Relaxed structures from a DFT study of these cases:
- the reaction C4H10O3P* + H2 → BuPO3H2 + H* at a full inhibitor layer of butylphosphonic acid (bound by BuPO3H2 + OH* → PC4H10O3* + H2O; 4.5 per nm²) on hydroxylated monoclinic ZrO2(-111), with 4.5 bridging OH per nm²
- H2 adsorbed on a full inhibitor layer of butylphosphonic acid (bound by BuPO3H2 + OH* → PC4H10O3* + H2O; 4.5 per nm²) on hydroxylated monoclinic ZrO2(-111), with 4.5 bridging OH per nm²

They can include metastable forms and reference structures, such as a clean host or a free molecule. Learned potentials proposed many of the starting structures, and made any amorphous part.

A slab (C24H66O90P6Zr36), relaxed in r2SCAN+rVV10 with the first 45 atoms held:
222
Lattice="11.9703 0 0 -4.9808 11.1149 0 0 0 32.5" pbc="T T F"
H 0.136 2.003 6.001
H 6.455 5.707 6.001
H 0.808 9.414 6
H 7.439 2.711 6.131
H 1.79 6.416 6.131
H -3.862 10.115 6.135
O -0.314 2.757 6.399
O 6.005 6.461 6.4
O 0.357 10.167 6.4
O 7.946 3.331 6.665
O 2.297 7.037 6.664
O -3.355 10.739 6.665
O 10.665 0.424 7.316
O 5.014 4.129 7.315
O -0.636 7.834 7.316
O 4.149 0.677 7.63
O 8.146 0.699 7.563
Zr 9.684 2.355 7.648
O -1.501 4.382 7.631
O 2.496 4.404 7.561
Zr 4.033 6.059 7.648
O -3.155 8.109 7.562
O 4.819 8.087 7.63
Zr -1.617 9.764 7.648
Zr 3.741 2.632 8.046
Zr -1.91 6.337 8.046
Zr 4.411 10.042 8.046
Zr 6.226 0.108 8.101
Zr 0.575 3.813 8.1
Zr 6.894 7.518 8.101
O 1.751 2.014 8.175
O 8.07 5.719 8.178
O 2.42 9.424 8.178
Zr 0.501 0.4 8.405
Zr 6.821 4.106 8.405
Zr 1.17 7.811 8.405
O 5.89 2.14 8.743
O 0.24 5.845 8.743
O 6.559 9.55 8.743
O -0.659 2.231 9.026
O 5.661 5.936 9.027
O 0.01 9.641 9.027
O 8.57 3.07 9.241
O 2.919 6.775 9.241
O -2.731 10.48 9.241
O 3.803 3.035 9.98
O -1.848 6.709 9.99
O 4.463 10.435 9.98
O 6.672 0.191 10.315
O 1.027 3.911 10.326
O 7.35 7.591 10.313
O 0.24 0.313 10.541
O 6.567 4.023 10.541
O 0.91 7.722 10.537
Zr 5.55 2.048 10.881
Zr -0.107 5.753 10.893
Zr 6.209 9.449 10.861
O 4.916 7.868 11.033
O 4.248 0.468 11.059
O -1.402 4.159 11.073
Zr 6.065 6.04 11.136
Zr 0.394 9.747 11.14
Zr -0.26 2.342 11.157
Zr 2.971 7.257 11.248
Zr -2.683 10.949 11.233
Zr 8.616 3.523 11.263
O 9.766 1.723 11.434
O 4.103 5.467 11.424
O -1.553 9.142 11.405
Zr 8.43 0.164 11.59
Zr 2.803 3.886 11.583
Zr -2.841 7.551 11.593
O 1.825 1.872 11.817
O 8.127 5.561 11.869
O 2.437 9.281 11.851
O 7.308 1.985 12.1
O 1.676 5.715 12.117
O -3.989 9.383 12.068
O 4.539 2.975 12.439
O 5.142 10.254 12.441
O -1.115 6.614 12.481
O -0.139 2.822 13.205
O 6.147 6.486 13.179
O 0.435 10.153 13.208
O 8.908 3.641 13.439
O -2.346 11.053 13.414
O 3.336 7.463 13.488
O 8.107 0.018 13.7
O 2.462 3.752 13.707
O -3.205 7.492 13.699
O 0.182 0.188 13.903
Zr 1.566 1.734 13.921
Zr 7.872 5.431 13.989
Zr 2.134 9.176 13.962
O 0.884 7.581 14.151
Zr -3.651 9.489 14.25
O 6.533 3.888 14.33
O 5.689 1.456 14.431
Zr 2.021 5.766 14.359
Zr 5.245 10.822 14.409
Zr 7.649 2.049 14.459
Zr 4.539 3.319 14.463
Zr -1.116 7.097 14.538
Zr -1.346 3.642 14.648
O 6.402 8.915 14.637
O 0.159 5.082 14.7
Zr 5.048 7.274 14.671
Zr -0.679 11.011 14.724
O 9.781 1.665 14.771
O 4.082 5.403 14.875
O -1.625 9.102 14.946
O -2.334 5.481 15.014
O 3.291 1.707 15.059
O 3.922 9.176 15.29
O 6.94 6.347 15.719
O 1.285 9.822 15.824
O 0.681 1.831 15.947
O -3.556 10.536 16.214
O 7.44 0.876 16.294
O 8.283 3.339 16.287
H 3.93 9.168 16.257
O 1.912 6.412 16.444
O 5.965 11.108 16.519
H 1.671 2.805 16.568
O -0.557 7.064 16.619
P 0.424 0.478 16.701
O -1.271 3.507 16.804
O 4.805 3.472 16.778
O 2.284 3.569 16.838
P 1.43 11.016 16.809
O 4.927 0.338 16.876
O 5.101 7.361 16.909
P 6.401 6.604 17.134
H 9.843 1.06 17.349
P 0.658 6.48 17.318
P 9.315 3.149 17.383
H 5.702 4.535 17.355
H -0.258 4.473 17.464
H 4.148 1.19 17.7
P 3.571 3.272 17.652
H 7.761 8.454 17.69
O 6.196 5.259 17.883
H 3.135 8.849 17.944
O 9.42 1.698 17.983
O 0.313 5.102 17.988
H 8.53 6.917 18.033
H 4.097 10.318 18.032
C 7.59 7.469 18.136
O 3.55 1.842 18.248
C 0.634 0.864 18.451
H 1.04 1.877 18.495
H 1.378 8.374 18.489
C 3.278 9.774 18.51
C 2 10.618 18.465
H 9.486 5.104 18.649
H 3.687 5.393 18.67
C 8.956 4.16 18.823
H 7.891 4.385 18.767
C 1.002 7.41 18.8
H -2.544 10.838 18.769
H 7.164 0.487 18.91
H -0.374 0.925 18.867
H 1.187 10.157 19.031
C 3.509 4.382 19.052
H -0.907 8.288 19.209
H 1.815 6.889 19.313
C -3.474 11.058 19.296
H 2.468 4.354 19.395
H -3.984 10.103 19.45
C 7.156 7.566 19.608
H -0.768 6.626 19.744
C -0.228 7.577 19.691
H 6.544 8.464 19.739
H -0.667 2.914 19.754
H 5.498 3.996 19.808
H 6.515 6.719 19.872
H 4.436 8.589 19.861
C 3.698 9.394 19.93
C 9.311 3.592 20.199
C 4.47 4.018 20.182
H 5.149 10.979 20.227
H 8.875 2.594 20.305
H -2.924 8.357 20.262
H -0.739 4.535 20.384
H 2.086 1.641 20.461
H 4.245 3.007 20.536
C -1.169 3.536 20.5
H 8.855 6.643 20.541
H 2.837 8.972 20.459
C 1.811 0.597 20.644
C 8.325 7.601 20.583
C 4.276 10.554 20.73
H -1.131 11.021 20.806
H 8.531 0.245 20.854
H 8.823 4.222 20.953
H 4.544 6.015 20.979
C 0.089 8.034 21.114
H 0.59 9.009 21.093
H 0.899 0.622 21.252
C 4.384 4.995 21.348
C -2.044 11.032 21.407
H 1.928 6.917 21.471
H -0.856 8.196 21.641
H -2.293 9.999 21.653
H 4.584 10.232 21.728
H 3.368 4.976 21.76
C -0.887 3.005 21.898
H 0.458 6.052 21.916
C 0.932 7.038 21.901
H 10.697 1.989 22.017
C 7.866 7.885 22.005
H 0.183 2.981 22.111
H 6.414 4.715 22.051
H 7.398 8.872 22.071
H 3.156 0.435 22.343
H 7.129 7.148 22.334
C 5.393 4.672 22.441
H -1.366 3.629 22.658
H -3.273 7.863 22.713
H 5.235 3.664 22.832
H 1.063 7.362 22.936
H 5.323 5.371 23.276

A slab (C20H57O87P5Zr36), relaxed in r2SCAN+rVV10 with the first 45 atoms held:
205
Lattice="11.9703 0 0 -4.9808 11.1149 0 0 0 32.5" pbc="T T F"
H 0.136 2.003 6.001
H 6.455 5.707 6.001
H 0.808 9.414 6
H 7.439 2.711 6.131
H 1.79 6.416 6.131
H -3.862 10.115 6.135
O -0.314 2.757 6.399
O 6.005 6.461 6.4
O 0.357 10.167 6.4
O 7.946 3.331 6.665
O 2.297 7.037 6.664
O -3.355 10.739 6.665
O 10.665 0.424 7.316
O 5.014 4.129 7.315
O -0.636 7.834 7.316
O 4.149 0.677 7.63
O 8.146 0.699 7.563
Zr 9.684 2.355 7.648
O -1.501 4.382 7.631
O 2.496 4.404 7.561
Zr 4.033 6.059 7.648
O -3.155 8.109 7.562
O 4.819 8.087 7.63
Zr -1.617 9.764 7.648
Zr 3.741 2.632 8.046
Zr -1.91 6.337 8.046
Zr 4.411 10.042 8.046
Zr 6.226 0.108 8.101
Zr 0.575 3.813 8.1
Zr 6.894 7.518 8.101
O 1.751 2.014 8.175
O 8.07 5.719 8.178
O 2.42 9.424 8.178
Zr 0.501 0.4 8.405
Zr 6.821 4.106 8.405
Zr 1.17 7.811 8.405
O 5.89 2.14 8.743
O 0.24 5.845 8.743
O 6.559 9.55 8.743
O -0.659 2.231 9.026
O 5.661 5.936 9.027
O 0.01 9.641 9.027
O 8.57 3.07 9.241
O 2.919 6.775 9.241
O -2.731 10.48 9.241
O 3.798 3.017 9.99
O -1.841 6.726 9.989
O 4.459 10.427 9.977
O 6.671 0.194 10.325
O 1.033 3.907 10.324
O 7.355 7.605 10.32
O 0.241 0.308 10.538
O 6.567 4.019 10.545
O 0.907 7.72 10.536
Zr 5.554 2.052 10.89
Zr -0.109 5.748 10.887
Zr 6.214 9.447 10.857
O -1.406 4.162 11.025
O 4.92 7.859 11.014
O 4.249 0.475 11.074
Zr -0.275 2.341 11.147
Zr 6.064 6.043 11.141
Zr 0.39 9.744 11.144
Zr 2.979 7.253 11.245
Zr -2.682 10.965 11.245
Zr 8.622 3.524 11.252
O 9.754 1.709 11.396
O 4.101 5.458 11.42
O -1.558 9.162 11.416
Zr 8.427 0.152 11.591
Zr 2.803 3.87 11.591
Zr -2.834 7.56 11.598
O 1.791 1.877 11.848
O 8.136 5.573 11.848
O 2.419 9.27 11.853
O 7.312 1.983 12.124
O 1.679 5.708 12.105
O -3.973 9.396 12.089
O 5.103 10.197 12.418
O 4.555 2.992 12.455
O -1.104 6.623 12.485
O -0.202 2.837 13.177
O 6.155 6.472 13.18
O 0.399 10.104 13.23
O 8.967 3.666 13.381
O 2.663 0.033 13.473
O 3.351 7.453 13.486
O 2.458 3.721 13.72
O -3.172 7.5 13.703
O 3.086 11.079 13.713
O 0.134 0.177 13.787
Zr 1.423 1.754 13.946
Zr 7.928 5.431 13.967
Zr 2.14 9.154 13.963
O 0.888 7.569 14.215
Zr 2.008 5.743 14.303
Zr -3.66 9.528 14.257
O 5.613 1.469 14.442
Zr 7.695 2.052 14.435
O 6.577 3.894 14.39
Zr 5.208 10.76 14.384
Zr 4.583 3.355 14.484
Zr -1.113 7.055 14.549
O 9.77 1.597 14.552
O 0.13 5.066 14.62
Zr -1.394 3.564 14.73
Zr 5.077 7.225 14.715
O 6.427 8.909 14.655
O 4.102 5.385 14.818
Zr -0.665 10.972 14.76
O -1.66 9.11 15.023
O -2.317 5.455 15.067
O 3.16 1.787 15.268
O 3.918 9.086 15.333
O 7.051 6.419 15.64
O 0.231 2.071 15.815
H 8.729 3.261 15.762
O 1.305 9.958 15.762
O -3.614 10.93 16.076
H 2.856 2.091 16.167
H 3.926 9.211 16.291
O 7.408 1.047 16.375
O 1.969 6.183 16.416
O 5.863 11.082 16.426
P 0.203 0.69 16.604
O -0.493 6.929 16.64
P 6.392 0.001 16.802
O 4.837 3.526 16.762
O 4.9 0.397 16.882
O 5.187 7.078 16.966
P 6.576 6.458 17.103
H 6.008 4.363 17.243
P 0.678 6.181 17.238
O 2.46 3.101 17.477
H 1.056 4.069 17.477
O 0.262 4.674 17.515
O 6.643 5.028 17.696
H -3.283 7.335 17.715
P 3.878 3.313 17.955
H 3.31 8.977 18.039
H 4.585 1.329 18.107
C 7.681 7.399 18.144
H 7.362 8.444 18.074
H 4.006 10.604 18.067
C 0.381 1.045 18.359
C 1.877 10.546 18.43
H 0.52 2.121 18.467
H 2.462 0.536 18.55
C 3.273 9.949 18.551
H 3.655 5.549 18.714
H 1.699 7.753 18.684
H 11.387 0.789 18.811
O 4.407 2.065 18.768
C 1.022 6.91 18.846
H 1.103 9.85 18.767
H -0.731 8.131 18.964
H -3.595 10.345 18.984
C 1.523 0.313 19.06
H 6.775 0.325 19.062
C 4.034 4.626 19.163
H 5.107 4.769 19.308
H 1.574 6.168 19.428
H 8.215 5.942 19.63
H -0.951 6.527 19.632
C 7.684 6.897 19.595
C -0.244 7.364 19.574
H 5.03 8.105 19.584
H 5.806 9.684 19.65
H 6.663 6.683 19.929
C 3.674 9.723 20.005
C 5.035 9.061 20.112
H -2.666 8.171 20.17
C 1.625 0.731 20.522
H 2.304 4.336 20.453
C 3.398 4.307 20.518
H 2.919 9.1 20.497
H 3.67 10.684 20.53
H 1.667 1.825 20.567
C 8.322 7.887 20.556
H 7.73 8.806 20.58
H 3.759 0.464 20.725
H 3.66 3.285 20.806
H 0.748 8.718 20.926
H 0.707 0.439 21.049
C 0.021 7.9 20.98
H 5.323 8.879 21.15
C 2.841 0.146 21.224
H -2.169 10.17 21.211
H 3.585 6.287 21.362
H -0.898 8.345 21.368
C 3.888 5.261 21.604
H 4.984 5.265 21.594
H 1.455 6.407 21.633
H -0.216 6.02 22.03
H 9.073 6.423 21.97
C 0.507 6.837 21.953
C 8.451 7.322 21.963
H 2.894 0.465 22.267
H 7.471 7.045 22.362
H -3.074 8.044 22.649
H 2.307 4.82 23.028
C 3.398 4.868 22.99
H 0.656 7.248 22.953
H 3.779 3.882 23.266
H 3.727 5.579 23.75

A molecule (C4H11O3P), relaxed in r2SCAN+rVV10:
19
C4H11O3P
C 0.83 0.172 2.581
C 0.647 0.404 1.087
C -0.804 0.222 0.661
C -1.099 0.564 -0.803
P -0.29 -0.418 -2.067
O -0.831 -0.319 -3.427
O 1.265 -0.016 -2.003
O -0.337 -1.879 -1.418
H 0.23 0.873 3.165
H 0.521 -0.838 2.859
H 1.871 0.295 2.88
H 1.286 -0.283 0.527
H 0.98 1.413 0.822
H -1.116 -0.807 0.857
H -1.44 0.861 1.283
H -2.167 0.453 -1.012
H -0.843 1.605 -1.023
H 1.556 0.262 -2.878
H -0.26 -2.563 -2.092
